Relaxed structures: Im-3m Fe(110) on Im-3m W(110)

5 cells of Fe(110) on 4 of W(110), with [001] along [1-1-1]; the film is strained by +2.9% and −4.9% in the plane and +1.1% along its normal. The learned potential PET-MAD placed the film on the substrate, for up to three pairs of terminations. DFT then relaxed up to 6 Å on each side of the interface, with the rest of the substrate held and the rest of the film rigid, and the same atoms of each slab alone.

The interface (Fe30W24), relaxed in r2SCAN+rVV10:
54
Lattice="2.7356 0 0 -0.9119 10.3168 0 0 0 38.4" pbc="T T F"
W 0.913 1.292 7.436
W 0.001 3.872 7.436
W 1.825 6.451 7.436
W 0.913 9.03 7.436
W 0.001 0.001 9.587
W 1.825 2.58 9.587
W 0.913 5.16 9.587
W 0.001 7.739 9.587
W 0.912 1.29 11.815
W 0 3.869 11.815
W 1.824 6.448 11.815
W 0.912 9.027 11.815
W 2.734 0 14.052
W 1.824 2.58 14.052
W 0.913 5.16 14.052
W 0 7.738 14.051
W 0.902 1.288 16.279
W 0.01 3.873 16.279
W 1.832 6.452 16.285
W 0.904 9.027 16.285
W 1.822 2.58 18.5
W 0.976 5.189 18.514
W 0.001 7.74 18.532
W 1.76 10.291 18.515
Fe 2.547 1.557 20.743
Fe 1.114 3.62 20.742
Fe -0.19 5.677 20.745
Fe 0.199 9.817 20.745
Fe 1.371 7.747 20.75
Fe 1.116 1.559 22.809
Fe -0.193 3.618 22.809
Fe 1.257 5.678 22.791
Fe 0.005 7.747 22.777
Fe 1.489 9.816 22.79
Fe -0.088 5.685 24.846
Fe 1.373 7.747 24.844
Fe 0.098 9.809 24.846
Fe 2.468 1.557 24.854
Fe 1.19 3.62 24.854
Fe 1.099 1.557 26.903
Fe -0.177 3.62 26.903
Fe 1.282 5.684 26.903
Fe 0.005 7.747 26.903
Fe 1.464 9.81 26.903
Fe 2.467 1.557 28.943
Fe 1.191 3.62 28.943
Fe -0.086 5.684 28.943
Fe 1.373 7.747 28.943
Fe 0.096 9.81 28.943
Fe 1.099 1.557 30.983
Fe -0.177 3.62 30.983
Fe 1.282 5.684 30.983
Fe 0.005 7.747 30.983
Fe 1.464 9.81 30.983

The strained slab of Im-3m Fe(110) alone (Fe30), relaxed in r2SCAN+rVV10:
30
Lattice="2.7356 0 0 -0.9119 10.3168 0 0 0 24" pbc="T T F"
Fe 2.467 1.557 6.889
Fe 1.191 3.62 6.889
Fe -0.086 5.684 6.889
Fe 1.373 7.747 6.889
Fe 0.096 9.81 6.889
Fe 1.099 1.557 8.916
Fe -0.177 3.62 8.916
Fe 1.282 5.684 8.916
Fe 0.005 7.747 8.916
Fe 1.464 9.81 8.916
Fe 2.467 1.557 10.968
Fe 1.191 3.62 10.968
Fe -0.086 5.684 10.968
Fe 1.373 7.747 10.968
Fe 0.096 9.81 10.968
Fe 1.099 1.557 13.02
Fe -0.177 3.62 13.02
Fe 1.282 5.683 13.02
Fe 0.005 7.747 13.02
Fe 1.464 9.81 13.02
Fe 2.467 1.557 15.06
Fe 1.19 3.62 15.06
Fe -0.086 5.683 15.06
Fe 1.373 7.747 15.06
Fe 0.096 9.81 15.06
Fe 1.099 1.557 17.1
Fe -0.177 3.62 17.1
Fe 1.282 5.683 17.1
Fe 0.005 7.747 17.1
Fe 1.464 9.81 17.1
